Relaxed point defects in Mg3BN3 (P63/mmc)

Each is one defect in a periodic cell, named by the atoms that it adds and removes. Nearby atoms may have rearranged, and its site needn't be the most stable one. Unless it was free, the lattice is the bulk crystal's, which may come from another functional.

N in place of one Mg atom (B18Mg53N55, charge +1), loosely relaxed in r2SCAN:
126
Lattice="10.6046 0 0 5.3023 9.1839 0 0 0 16.0049" pbc="T T T"
B 1.831 3.098 0.168
B 8.771 3.096 0.164
B 5.299 9.115 0.166
N 5.299 3.055 1.302
N 7.073 6.131 1.316
N 14.132 6.129 1.307
N 10.603 6.177 1.267
N 8.881 9.158 1.267
N 12.321 9.157 1.269
N 2.002 3.198 1.49
N 8.596 3.196 1.486
N 5.297 8.922 1.489
Mg 3.638 1.955 1.898
Mg 6.963 1.955 1.896
Mg 5.299 5.101 1.928
Mg 8.861 5.234 1.894
Mg 12.347 5.237 1.897
Mg 7.192 8.126 1.896
Mg 14.011 8.122 1.897
Mg 10.601 8.164 1.96
N 10.609 2.049 2.705
Mg 2.094 3.252 3.611
Mg 8.507 3.253 3.607
Mg 5.302 8.809 3.612
N 10.611 2.044 3.861
N 3.563 2.007 3.982
N 7.044 2.005 3.979
Mg 5.303 3.063 4.03
N 5.3 5.104 3.984
N 8.852 5.146 3.976
N 12.355 5.146 3.981
Mg 7.068 6.123 4.007
Mg 14.138 6.126 4.022
N 7.113 8.158 3.978
N 10.601 8.164 4.006
N 14.095 8.163 3.98
Mg 10.602 6.148 4.076
Mg 8.856 9.172 4.077
Mg 12.345 9.169 4.078
Mg 3.5 2.059 6.027
Mg 7.102 2.059 6.025
Mg 5.305 5.107 6.037
Mg 8.832 5.067 6.021
Mg 12.37 5.067 6.026
Mg 7.036 8.179 6.023
Mg 14.168 8.182 6.026
Mg 10.602 8.163 6.061
Mg 10.605 2.042 6.256
N 3.516 0.007 6.606
N 7.082 0.009 6.608
N 5.3 3.06 6.608
N 7.071 6.124 6.619
N 10.6 6.103 6.606
N 14.136 6.124 6.613
N 10.602 0.027 6.694
N 8.86 3.048 6.695
N 12.347 3.049 6.699
B 0 0.001 8.042
B 3.524 0.005 7.952
B 7.078 0.006 7.954
B 5.302 3.061 7.955
B 8.838 3.061 8.043
B 12.371 3.061 8.047
B 3.534 6.122 7.96
B 7.071 6.123 7.965
B 10.602 6.111 7.952
N 3.536 0 9.288
N 7.07 0.001 9.291
N 5.303 3.063 9.292
N 3.537 6.121 9.297
N 7.07 6.122 9.302
N 10.605 6.123 9.289
N 1.774 3.064 9.381
N 8.833 3.065 9.377
N 5.304 9.178 9.377
Mg 1.801 0.999 9.986
Mg 5.301 1.018 9.967
Mg 8.805 1.001 9.985
Mg 3.566 4.097 9.976
Mg 7.04 4.095 9.975
Mg 10.604 4.12 9.986
Mg 5.301 7.109 9.975
Mg 8.843 7.146 9.968
Mg 12.368 7.144 9.967
Mg 0.001 0.001 11.948
Mg 1.766 3.059 11.944
N 1.758 1.023 12.028
N 5.301 1.022 11.997
N 8.845 1.023 12.027
Mg 8.84 3.059 11.95
N 3.528 4.077 12.014
N 7.075 4.076 12.014
N 10.604 4.07 12.027
N 5.301 7.147 12.014
N 8.833 7.139 11.997
N 12.373 7.139 11.997
Mg 3.53 0.003 12.079
Mg 7.075 0.002 12.077
Mg 5.303 3.065 12.066
Mg 3.539 6.12 12.06
Mg 7.067 6.119 12.054
Mg 10.604 6.116 12.079
Mg 5.303 1.03 14.025
Mg 8.825 7.134 14.025
Mg 12.384 7.136 14.024
Mg 8.891 1.05 14.086
Mg 1.712 1.051 14.087
Mg 10.605 4.017 14.087
Mg 3.489 4.055 14.062
Mg 7.115 4.058 14.062
Mg 5.304 7.191 14.062
N 3.534 0 14.597
N 7.073 0 14.599
N 5.303 3.064 14.629
N 3.538 6.12 14.634
N 7.069 6.121 14.642
N 10.606 6.12 14.597
N 10.605 0.012 14.826
N 8.851 3.053 14.825
N 12.361 3.054 14.829
B 10.605 6.151 15.931
B 8.861 9.17 15.931
B 12.346 9.169 15.933
B 5.301 3.062 15.967
B 3.535 6.123 15.972
B 7.069 6.125 15.98

N in place of one Mg atom (B18Mg53N55, charge -1, atomic moments summing to 1.3 μB), relaxed in r2SCAN:
126
Lattice="10.6046 0 0 5.3023 9.1839 0 0 0 16.0049" pbc="T T T"
B 5.301 9.079 0.049
B 1.861 3.116 0.052
B 8.747 3.113 0.055
N 5.302 3.055 1.286
N 7.072 6.124 1.294
N 14.133 6.126 1.297
N 10.602 6.166 1.261
N 8.872 9.162 1.273
N 12.332 9.163 1.267
N 2.053 3.228 1.352
N 8.554 3.224 1.356
N 5.3 8.857 1.35
Mg 3.608 2.003 1.89
Mg 6.997 2.002 1.891
Mg 5.302 5.099 1.927
Mg 8.837 5.184 1.89
Mg 12.368 5.186 1.889
Mg 7.137 8.123 1.888
Mg 14.068 8.126 1.889
Mg 10.605 8.162 1.946
N 10.612 2.039 3.204
Mg 1.812 3.089 3.553
Mg 8.794 3.088 3.555
Mg 5.302 9.133 3.555
N 3.52 2.038 3.949
N 7.085 2.038 3.948
N 8.847 5.095 3.947
N 12.362 5.094 3.947
N 7.066 8.18 3.947
N 14.143 8.181 3.947
Mg 3.53 0.003 4.017
Mg 7.072 0.003 4.026
Mg 5.301 3.054 3.998
N 5.302 5.103 3.968
Mg 7.073 6.126 3.984
Mg 10.603 6.118 4.034
Mg 14.134 6.127 3.977
N 10.604 8.165 3.98
N 10.594 2.053 4.489
Mg 3.461 2.083 5.985
Mg 7.141 2.085 5.985
Mg 8.83 5.019 5.984
Mg 12.377 5.02 5.984
Mg 5.299 5.106 6.002
Mg 6.997 8.202 5.984
Mg 10.602 8.167 6.017
Mg 14.211 8.2 5.984
Mg 10.601 2.043 6.415
N 3.509 0.013 6.597
N 7.09 0.012 6.592
N 5.299 3.057 6.591
N 7.071 6.125 6.6
N 10.602 6.096 6.588
N 14.133 6.124 6.602
N 1.791 3.076 6.835
N 8.807 3.078 6.838
N 5.301 9.153 6.833
B 3.519 0.009 7.939
B 7.083 0.008 7.934
B 5.301 3.059 7.933
B 7.071 6.124 7.941
B 10.604 6.106 7.929
B 14.136 6.124 7.944
B 1.805 3.084 8.169
B 8.797 3.085 8.172
B 5.302 9.139 8.167
N 3.536 0 9.281
N 7.069 0 9.276
N 5.303 3.063 9.275
N 3.536 6.123 9.286
N 7.07 6.123 9.284
N 10.605 6.124 9.271
N 1.779 3.068 9.505
N 8.828 3.068 9.508
N 5.303 9.173 9.503
Mg 1.81 0.994 10.011
Mg 5.303 1.02 9.955
Mg 8.792 0.992 10.01
Mg 3.583 4.106 9.986
Mg 7.021 4.107 9.986
Mg 10.605 4.136 10.01
Mg 5.303 7.091 9.986
Mg 8.842 7.142 9.955
Mg 12.366 7.144 9.954
Mg 1.77 3.063 11.945
Mg 8.834 3.062 11.939
N 1.772 1.016 12.029
N 5.301 1.021 11.995
N 8.83 1.016 12.029
N 3.543 4.086 12.014
N 7.059 4.086 12.014
N 10.603 4.086 12.028
N 5.301 7.131 12.014
N 8.835 7.141 11.995
N 12.371 7.141 11.995
Mg 5.302 9.181 11.95
Mg 3.532 0.001 12.082
Mg 7.071 0.001 12.091
Mg 5.302 3.065 12.086
Mg 3.537 6.121 12.069
Mg 7.067 6.121 12.075
Mg 10.604 6.118 12.099
Mg 5.3 1.029 14.033
Mg 8.825 7.139 14.033
Mg 12.384 7.137 14.033
Mg 1.712 1.053 14.068
Mg 8.892 1.053 14.068
Mg 10.604 4.012 14.067
Mg 3.492 4.06 14.053
Mg 7.115 4.057 14.053
Mg 5.301 7.189 14.054
N 3.537 -0.001 14.602
N 5.303 3.063 14.615
N 3.537 6.123 14.625
N 7.069 6.122 14.623
N 10.605 6.125 14.59
N 12.37 9.183 14.596
N 10.605 0.012 14.702
N 8.848 3.055 14.708
N 12.363 3.056 14.705
B 10.603 6.144 15.929
B 8.855 9.173 15.941
B 12.352 9.173 15.935
B 5.303 3.062 15.958
B 3.535 6.123 15.968
B 7.068 6.122 15.966

N in place of one Mg atom (B18Mg53N55, charge -3), loosely relaxed in r2SCAN:
126
Lattice="10.6046 0 0 5.3023 9.1839 0 0 0 16.0049" pbc="T T T"
B 14.134 6.126 0.021
N 2.147 3.283 1.138
N 8.474 3.269 1.222
N 5.298 8.764 1.184
N 5.302 3.045 1.308
N 7.079 6.128 1.29
N 10.598 6.152 1.286
N 8.859 9.167 1.326
N 12.337 9.166 1.275
N 14.124 6.131 1.351
Mg 7.041 2.03 1.915
Mg 3.541 2.057 1.913
Mg 5.319 5.096 1.93
Mg 8.821 5.13 1.919
Mg 12.361 5.1 1.911
Mg 7.065 8.137 1.916
Mg 14.122 8.168 1.912
Mg 10.613 8.157 1.954
N 10.626 2.048 3.011
Mg 8.959 2.979 3.644
Mg 10.593 0.149 3.672
Mg 12.246 2.989 3.709
Mg 3.513 0.013 3.948
Mg 14.13 6.131 3.919
Mg 7.081 0.007 4.022
N 7.091 2.043 3.954
N 3.516 2.054 3.956
Mg 5.305 3.048 3.993
N 5.302 5.102 3.968
N 8.842 5.08 3.956
N 12.372 5.081 3.955
Mg 7.079 6.128 4.018
Mg 10.605 6.1 4.009
N 7.049 8.179 3.956
N 10.599 8.163 3.983
N 14.152 8.182 3.953
N 10.609 2.05 4.524
Mg 3.445 2.077 5.979
Mg 7.174 2.092 5.975
Mg 8.85 4.986 5.974
Mg 12.383 5.01 5.978
Mg 5.284 5.108 5.99
Mg 6.99 8.237 5.976
Mg 10.588 8.168 6.01
Mg 14.231 8.206 5.977
Mg 10.61 2.046 6.363
N 3.511 0.014 6.644
N 7.088 0.01 6.601
N 5.305 3.055 6.6
N 7.073 6.124 6.586
N 10.605 6.097 6.609
N 14.135 6.128 6.643
N 1.84 3.103 6.879
N 8.782 3.096 6.888
N 5.304 9.115 6.876
B 7.08 0.006 7.939
B 5.307 3.057 7.937
B 7.074 6.125 7.923
B 10.603 6.112 7.947
B 3.524 0.005 7.982
B 14.137 6.129 7.98
B 1.827 3.097 8.204
B 8.781 3.093 8.216
B 5.3 9.118 8.203
N 3.536 0 9.327
N 7.067 0 9.284
N 5.304 3.062 9.284
N 7.071 6.122 9.27
N 10.603 6.122 9.292
N 14.139 6.124 9.327
N 1.775 3.067 9.542
N 5.301 9.175 9.542
N 8.827 3.067 9.554
Mg 1.789 1.01 10.02
Mg 5.314 1.028 9.954
Mg 8.799 0.993 10.018
Mg 3.575 4.09 9.989
Mg 7.023 4.113 9.988
Mg 10.611 4.122 10.021
Mg 5.319 7.099 9.987
Mg 8.831 7.127 9.953
Mg 12.359 7.151 9.955
Mg 3.53 0.001 12.03
N 1.779 1.009 12.021
N 5.299 1.017 12
N 8.821 1.012 12.024
Mg 1.777 3.069 12.016
Mg 8.826 3.065 11.959
N 3.562 4.096 12.011
N 7.047 4.095 12.013
N 10.598 4.096 12.023
Mg 14.137 6.124 12.016
N 5.3 7.114 12.011
N 8.839 7.143 12
N 12.366 7.145 12.002
Mg 5.301 9.172 11.993
Mg 7.071 0.003 12.107
Mg 5.305 3.06 12.085
Mg 7.069 6.123 12.105
Mg 10.604 6.118 12.091
Mg 1.737 1.03 14.046
Mg 5.284 1.026 14.049
Mg 10.591 4.034 14.049
Mg 8.83 7.155 14.048
Mg 8.878 1.052 14.051
Mg 3.52 4.089 14.051
Mg 7.097 4.059 14.055
Mg 12.391 7.126 14.05
Mg 5.284 7.163 14.052
N 12.36 3.054 14.517
N 10.604 0.014 14.558
N 5.302 3.058 14.634
N 8.849 3.054 14.595
N 7.072 6.125 14.618
N 10.603 6.13 14.614
N 12.364 9.18 14.603
N 14.137 6.127 14.677
N 8.841 9.182 14.653
B 1.91 3.144 15.867
B 8.704 3.136 15.947
B 5.3 9.031 15.909
B 12.354 9.176 15.946
B 5.3 3.055 15.983
B 7.073 6.126 15.966
B 10.6 6.137 15.958
B 8.846 9.177 15.997

N in place of one B atom (B17Mg54N55, charge +1, atomic moments summing to 0.7 μB), loosely relaxed in r2SCAN:
126
Lattice="10.6046 0 0 5.3023 9.1839 0 0 0 16.0049" pbc="T T T"
B 3.521 -0.001 0.003
B 5.298 3.065 0.018
B 12.365 3.058 -0.001
B 10.605 6.129 0.03
N 5.463 8.845 0.007
N 10.603 0.028 1.195
N 7.078 0 1.319
N 8.82 3.072 1.332
N 12.363 3.057 1.34
N 7.061 6.123 1.327
N 14.143 6.132 1.317
N 8.82 9.18 1.344
N 5.295 3.061 1.359
N 10.602 6.127 1.372
Mg 3.529 2.038 1.974
Mg 7.068 2.037 1.975
Mg 10.581 2.13 1.972
Mg 5.3 5.112 1.98
Mg 8.816 5.106 1.973
Mg 12.389 5.105 1.967
Mg 7.132 8.105 2.005
Mg 14.049 8.11 2.007
Mg 10.608 8.184 1.972
Mg 3.537 0.008 4.033
N 3.533 2.042 4.01
N 7.065 2.045 4.012
N 10.599 2.033 3.996
Mg 1.772 3.06 4.017
Mg 5.298 3.062 3.987
Mg 8.822 3.064 4.036
N 5.301 5.102 4.017
N 8.84 5.105 4.009
N 12.371 5.102 4.003
Mg 10.604 6.126 3.96
N 7.065 8.164 4.021
N 10.605 8.169 4.008
N 14.146 8.168 4.016
Mg 7.062 0.011 4.069
Mg 3.536 6.111 4.074
Mg 7.065 6.11 4.066
Mg 5.304 9.182 4.109
Mg 3.537 2.05 6.048
Mg 7.055 2.059 6.049
Mg 8.859 5.109 6.047
Mg 12.347 5.102 6.042
Mg 10.596 8.145 6.047
Mg 10.604 2.056 6.052
Mg 5.302 5.081 6.054
Mg 7.084 8.163 6.067
Mg 14.132 8.162 6.066
N 7.063 0.002 6.638
N 7.072 6.118 6.647
N 14.131 6.118 6.637
N 3.537 0.002 6.666
N 10.603 0.003 6.672
N 5.295 3.059 6.686
N 8.836 3.064 6.653
N 12.364 3.063 6.664
N 10.604 6.122 6.69
B 3.541 0.005 8.006
B 7.067 0.006 7.979
B 10.603 0.004 8.015
B 5.299 3.06 8.025
B 8.836 3.064 7.994
B 12.369 3.066 8.004
B 7.073 6.118 7.987
B 10.608 6.126 8.029
B 14.133 6.119 7.978
N 3.541 0.007 9.346
N 7.073 0.008 9.318
N 8.835 3.064 9.334
N 12.373 3.068 9.344
N 7.072 6.121 9.328
N 14.139 6.123 9.318
N 10.603 0.004 9.358
N 5.303 3.063 9.364
N 10.61 6.129 9.368
Mg 1.785 1.035 9.942
Mg 5.299 7.115 9.94
Mg 5.315 1.017 9.961
Mg 8.811 1.035 9.953
Mg 3.534 4.092 9.957
Mg 7.073 4.085 9.957
Mg 10.599 4.081 9.953
Mg 8.832 7.146 9.95
Mg 12.385 7.159 9.955
Mg 10.607 6.129 11.94
Mg 5.302 9.181 11.867
N 1.76 1.019 11.991
N 5.303 1.02 12
N 8.847 1.022 12.007
Mg 5.3 3.063 11.966
Mg 8.841 3.077 11.99
Mg 12.366 3.075 11.969
N 3.532 4.084 11.995
N 7.067 4.082 11.994
N 10.604 4.088 11.991
Mg 7.082 6.122 11.981
Mg 14.132 6.124 12.003
N 5.304 7.145 11.985
N 8.839 7.145 11.988
N 12.372 7.146 11.993
Mg 8.845 9.178 11.964
Mg 12.372 9.181 12.019
Mg 5.292 1.034 14.036
Mg 1.839 1.067 14.002
Mg 8.788 1.083 14.029
Mg 3.539 4.077 14.031
Mg 7.057 4.088 14.031
Mg 10.607 4.107 14.028
Mg 5.318 7.084 14.002
Mg 8.854 7.14 14.025
Mg 12.357 7.134 14.03
N 7.08 0.008 14.643
N 3.545 6.135 14.641
N 3.524 0.004 14.667
N 5.3 3.067 14.682
N 8.836 3.084 14.657
N 12.368 3.061 14.664
N 7.074 6.132 14.651
N 10.608 6.131 14.694
N 10.586 0.017 14.82
B 7.08 0.003 15.983
B 8.828 3.078 15.997
B 3.543 6.133 15.982
B 7.065 6.131 15.991

Mg in place of one N atom (B18Mg55N53, charge +1), relaxed in r2SCAN:
126
Lattice="10.6046 0 0 5.3023 9.1839 0 0 0 16.0049" pbc="T T T"
B 5.3 3.077 0.127
B 10.605 6.155 0.131
Mg 5.323 7.701 0.733
N 3.668 6.304 1.172
N 6.969 6.295 1.175
N 3.61 0.057 1.257
N 7.02 0.061 1.257
N 1.853 3.151 1.288
N 8.768 3.153 1.287
N 5.309 3.115 1.468
N 10.617 6.198 1.474
Mg 10.61 2.104 1.803
Mg 3.521 2.036 1.986
Mg 7.1 2.041 1.985
Mg 5.315 5.135 2.043
Mg 8.776 5.119 1.955
Mg 12.453 5.122 1.957
Mg 10.618 8.314 2.02
Mg 7.484 8.129 2.191
Mg 13.758 8.138 2.185
Mg 10.613 6.157 3.818
Mg 5.318 9.12 3.818
N 10.615 2.009 3.894
Mg 5.309 3.08 3.898
N 3.545 2.08 4.028
N 7.076 2.08 4.027
Mg 8.862 3.065 3.981
Mg 12.363 3.068 3.979
N 8.844 5.128 3.981
N 12.387 5.129 3.981
N 10.616 8.195 4.048
N 5.313 5.13 4.051
N 7.142 8.175 4.126
N 14.095 8.18 4.121
Mg 3.542 6.134 4.248
Mg 3.584 0.069 4.302
Mg 7.042 0.069 4.3
Mg 7.082 6.13 4.252
Mg 10.613 1.973 5.964
Mg 8.932 5.1 6.027
Mg 12.295 5.102 6.026
Mg 3.561 2.156 6.065
Mg 7.058 2.155 6.064
Mg 5.31 5.048 6.089
Mg 10.615 8.078 6.09
Mg 7.029 8.217 6.13
Mg 14.201 8.22 6.127
N 3.562 0.047 6.602
N 7.062 0.047 6.601
N 8.886 3.065 6.604
N 12.339 3.068 6.605
N 7.098 6.111 6.591
N 14.128 6.114 6.589
N 10.615 0.024 6.815
N 5.309 3.088 6.792
N 10.614 6.11 6.786
B 3.547 0.022 7.943
B 7.058 0.022 7.942
B 8.872 3.041 7.944
B 12.336 3.041 7.945
B 7.093 6.09 7.932
B 14.116 6.091 7.931
B 5.302 3.051 8.131
B 10.604 6.09 8.126
B 10.605 0.014 8.154
N 1.746 3.019 9.283
N 8.84 3.02 9.282
N 3.511 6.081 9.269
N 7.074 6.083 9.269
N 8.826 9.163 9.28
N 12.364 9.164 9.279
N 5.294 3.022 9.466
N 10.595 6.084 9.462
N 5.293 9.162 9.49
Mg 5.293 7.035 9.923
Mg 5.292 0.923 9.976
Mg 1.818 1.028 9.988
Mg 8.766 1.03 9.987
Mg 10.595 3.977 9.983
Mg 3.458 4.061 9.953
Mg 7.129 4.063 9.954
Mg 8.783 7.153 9.954
Mg 12.407 7.153 9.952
Mg 5.295 3.026 11.796
Mg 10.596 6.082 11.804
Mg 5.291 9.138 11.784
N 5.288 7.084 11.932
N 1.744 0.976 12.029
N 5.292 0.988 12.005
N 8.838 0.978 12.028
N 3.522 4.029 11.978
N 7.063 4.033 11.979
N 10.595 4.049 12.017
Mg 7.08 6.073 12.036
Mg 14.107 6.068 12.03
N 8.835 7.111 11.98
N 12.353 7.111 11.978
Mg 1.75 3.025 12.111
Mg 8.836 3.027 12.113
Mg 8.827 9.151 12.099
Mg 12.363 9.151 12.099
Mg 5.285 7.112 13.896
Mg 5.291 1.058 14.03
Mg 3.584 3.99 14.003
Mg 7.001 3.991 14.005
Mg 8.901 7.079 13.999
Mg 12.286 7.077 13.998
Mg 1.73 0.974 14.06
Mg 8.851 0.972 14.058
Mg 10.595 4.104 14.058
N 3.512 6.066 14.515
N 7.063 6.071 14.514
N 1.786 3.048 14.604
N 8.798 3.047 14.604
N 8.826 9.137 14.589
N 12.357 9.136 14.588
N 5.292 3.032 14.795
N 10.593 6.099 14.8
N 5.281 8.914 14.967
B 7.076 6.123 15.841
B 14.141 6.135 15.84
B 7.043 -0.001 15.924
B 10.585 0.681 15.927
B 8.863 9.181 15.924
B 1.789 3.061 15.95
B 8.82 3.054 15.951

Mg in place of one N atom (B18Mg55N53, charge +3), relaxed in r2SCAN:
126
Lattice="10.6046 0 0 5.3023 9.1839 0 0 0 16.0049" pbc="T T T"
B 8.864 9.168 0.002
B 5.315 3.026 0.07
B 8.887 3.034 0.112
B 3.582 6.094 0.136
B 7.103 6.13 0.056
B 10.621 6.094 0.069
B 12.407 9.182 0.061
N 1.804 3.051 1.192
N 5.329 9.157 1.202
N 8.857 9.17 1.348
N 7.111 0.002 1.414
N 5.312 3.014 1.427
N 7.109 6.137 1.413
N 10.618 6.084 1.422
N 8.925 3.011 1.469
N 3.596 6.083 1.488
Mg 10.756 1.957 1.691
Mg 3.455 2.003 1.899
Mg 7.1 2.026 1.939
Mg 12.39 5.02 1.936
Mg 5.38 5.059 1.929
Mg 8.853 5.086 1.936
Mg 7.064 8.245 1.9
Mg 10.62 8.157 1.928
Mg 14.218 8.185 1.937
Mg 9.107 2.908 3.728
Mg 5.167 2.94 3.769
Mg 3.582 6.092 3.81
Mg 7.106 6.299 3.792
Mg 10.633 6.112 3.873
Mg 8.87 9.162 3.938
Mg 12.4 9.16 3.888
N 3.467 1.99 3.964
N 7.138 2.134 4.039
N 5.458 5.008 4.027
N 8.788 4.993 4.036
N 12.394 5.082 3.987
N 7.079 8.246 3.964
N 10.629 8.152 3.979
N 14.174 8.15 3.988
Mg 1.816 3.083 4.196
Mg 5.31 9.134 4.188
Mg 7.131 4.047 4.869
Mg 3.614 1.987 6.028
Mg 12.411 5.183 6.036
Mg 7.153 8.129 6.026
Mg 10.634 8.143 6.026
Mg 14.098 8.087 6.037
Mg 7.093 1.821 6.118
Mg 5.164 5.175 6.094
Mg 9.037 5.192 6.114
Mg 10.545 2.074 6.243
N 1.778 3.057 6.509
N 5.311 9.175 6.512
N 5.415 3.08 6.578
N 7.104 6.013 6.56
N 8.748 3.113 6.652
N 10.696 6.154 6.71
N 12.392 9.081 6.702
N 8.875 9.161 6.664
N 14.119 6.132 6.757
B 1.8 3.061 7.864
B 5.375 3.068 7.934
B 7.097 6.057 7.917
B 5.32 9.156 7.868
B 8.783 3.094 8.013
B 12.394 9.115 8.047
B 8.871 9.165 8.013
B 10.67 6.137 8.055
B 14.139 6.123 8.104
N 1.793 3.05 9.195
N 7.091 6.108 9.249
N 5.326 9.17 9.198
N 5.329 3.052 9.267
N 8.854 3.053 9.34
N 8.863 9.171 9.349
N 3.558 6.111 9.434
N 10.634 6.112 9.385
N 12.399 9.164 9.377
Mg 1.764 1.024 9.946
Mg 5.326 1.024 9.967
Mg 8.891 0.977 9.963
Mg 3.542 4.016 9.962
Mg 7.059 4.094 9.973
Mg 10.67 4.054 9.962
Mg 8.838 7.12 9.966
Mg 12.382 7.14 10.003
Mg 5.365 7.167 9.961
Mg 8.853 3.053 11.916
Mg 3.561 6.107 11.874
Mg 8.859 9.172 11.949
N 1.785 1.009 11.969
N 5.325 1.013 12.005
N 8.853 1.015 11.994
Mg 5.325 3.046 12.022
N 3.565 4.065 11.999
N 7.087 4.071 12.021
N 10.616 4.069 11.993
Mg 7.093 6.113 12.044
Mg 10.624 6.114 11.961
N 5.329 7.123 11.998
N 8.852 7.126 12.005
N 12.397 7.127 12.031
Mg 12.391 9.171 11.974
Mg 1.788 3.053 12.127
Mg 5.321 9.171 12.118
Mg 1.835 0.979 13.992
Mg 5.328 0.993 14.042
Mg 8.816 1.035 14.023
Mg 3.595 4.12 14.033
Mg 10.58 4.096 14.022
Mg 5.293 7.077 14.033
Mg 8.88 7.135 14.042
Mg 7.103 4.058 14.068
Mg 12.414 7.115 14.061
N 1.793 3.054 14.522
N 5.322 9.168 14.531
N 5.327 3.046 14.743
N 7.095 6.111 14.728
N 10.628 6.106 14.741
N 8.867 9.168 14.675
N 12.399 9.173 14.733
N 8.861 3.049 14.789
N 3.564 6.107 14.808
B 1.808 3.06 15.85
B 5.323 9.151 15.86

Mg in place of one N atom (B18Mg55N53, charge -1), loosely relaxed in r2SCAN:
126
Lattice="10.6046 0 0 5.3023 9.1839 0 0 0 16.0049" pbc="T T T"
B 1.767 3.035 0.023
B 10.603 6.145 0.034
B 8.834 3.017 0.104
Mg 5.465 7.517 1.13
N 6.923 0.111 1.222
N 3.737 0.045 1.279
N 5.326 3.049 1.288
N 7.12 6.13 1.268
N 1.839 3.034 1.365
N 8.879 3.01 1.446
N 3.696 6.249 1.391
N 10.653 6.152 1.379
Mg 10.691 1.827 1.87
Mg 8.871 5.086 1.933
Mg 12.487 5.139 1.864
Mg 13.885 8.394 1.908
Mg 3.629 2.005 1.987
Mg 7.025 2.033 1.975
Mg 5.387 4.968 1.983
Mg 10.686 8.226 1.998
Mg 7.636 8.123 2.183
Mg 8.927 3.007 3.8
Mg 1.796 3.066 3.842
Mg 3.601 6.179 3.782
N 10.682 1.977 3.945
N 12.452 5.113 3.927
Mg 10.673 6.109 3.879
Mg 5.443 9.094 3.914
N 3.581 2.057 4.031
N 7.11 2.07 4.017
N 5.353 5.113 4.008
N 8.92 5.059 3.977
N 10.673 8.155 4.037
N 14.162 8.217 3.959
Mg 5.342 3.07 4.133
Mg 7.152 6.063 4.139
N 7.26 8.104 4.128
Mg 7.098 0.044 4.199
Mg 3.66 0.045 4.293
Mg 10.657 2.014 5.984
Mg 8.962 5.019 6.018
Mg 5.285 5.148 6.042
Mg 12.448 5.105 5.971
Mg 14.233 8.139 6
Mg 3.519 2.123 6.069
Mg 7.174 2.115 6.054
Mg 7.127 8.134 6.12
Mg 10.682 8.07 6.075
N 3.622 0.023 6.632
N 7.137 0.01 6.566
N 5.34 3.092 6.621
N 7.141 6.059 6.617
N 8.927 3.031 6.749
N 1.781 3.085 6.683
N 3.566 6.143 6.698
N 10.678 6.078 6.696
N 5.37 9.156 6.654
B 7.078 0.006 7.909
B 3.553 0.02 7.976
B 5.297 3.085 7.964
B 12.349 3.077 8.022
B 7.084 6.086 7.959
B 10.626 6.099 8.035
B 14.132 6.137 8.039
B 5.3 9.166 7.993
B 8.863 3.053 8.088
N 7.011 0 9.244
N 3.475 0.005 9.31
N 5.25 3.073 9.3
N 7.025 6.131 9.293
N 15.844 9.174 9.326
N 8.793 3.073 9.425
N 12.322 3.063 9.359
N 10.568 6.13 9.371
N 14.098 6.128 9.375
Mg 1.682 1.006 9.994
Mg 5.264 1.028 9.968
Mg 8.773 0.966 9.977
Mg 3.49 4.081 9.998
Mg 6.982 4.119 9.982
Mg 10.59 4.096 9.988
Mg 8.773 7.144 9.978
Mg 5.278 7.152 10.02
Mg 12.343 7.178 9.99
Mg 8.78 3.069 11.87
Mg 3.455 0.009 12.029
N 1.693 1.021 12.012
N 5.221 1.03 11.993
N 8.733 1.041 11.986
Mg 12.315 3.053 12.036
N 3.469 4.078 12.028
N 7.012 4.08 12.007
N 10.548 4.086 12.021
Mg 10.562 6.13 11.996
N 5.257 7.126 12.044
N 12.319 7.147 12.017
N 8.799 7.151 12.004
Mg 6.988 0.002 12.13
Mg 5.24 3.073 12.084
Mg 7.028 6.128 12.146
Mg 14.093 6.125 12.063
Mg 15.811 9.182 12.193
Mg 5.186 1.032 14.023
Mg 8.714 1.13 14.025
Mg 7.07 4.049 14.045
Mg 8.839 7.148 14.044
Mg 1.659 1.013 14.065
Mg 3.438 4.103 14.079
Mg 10.522 4.076 14.063
Mg 5.235 7.105 14.126
Mg 12.339 7.106 14.071
N 10.462 0.083 14.429
N 6.94 0.023 14.547
N 3.443 0.005 14.63
N 5.247 3.06 14.618
N 7.133 6.073 14.563
N 12.293 3.041 14.692
N 10.557 6.125 14.703
N 14.007 6.056 14.701
N 8.776 3.089 14.775
B 15.231 8.945 15.642
B 7.014 0.061 15.887
B 6.964 6.168 15.895
B 3.561 0.012 15.961
B 5.286 3.062 15.955
B 3.835 6.373 15.975
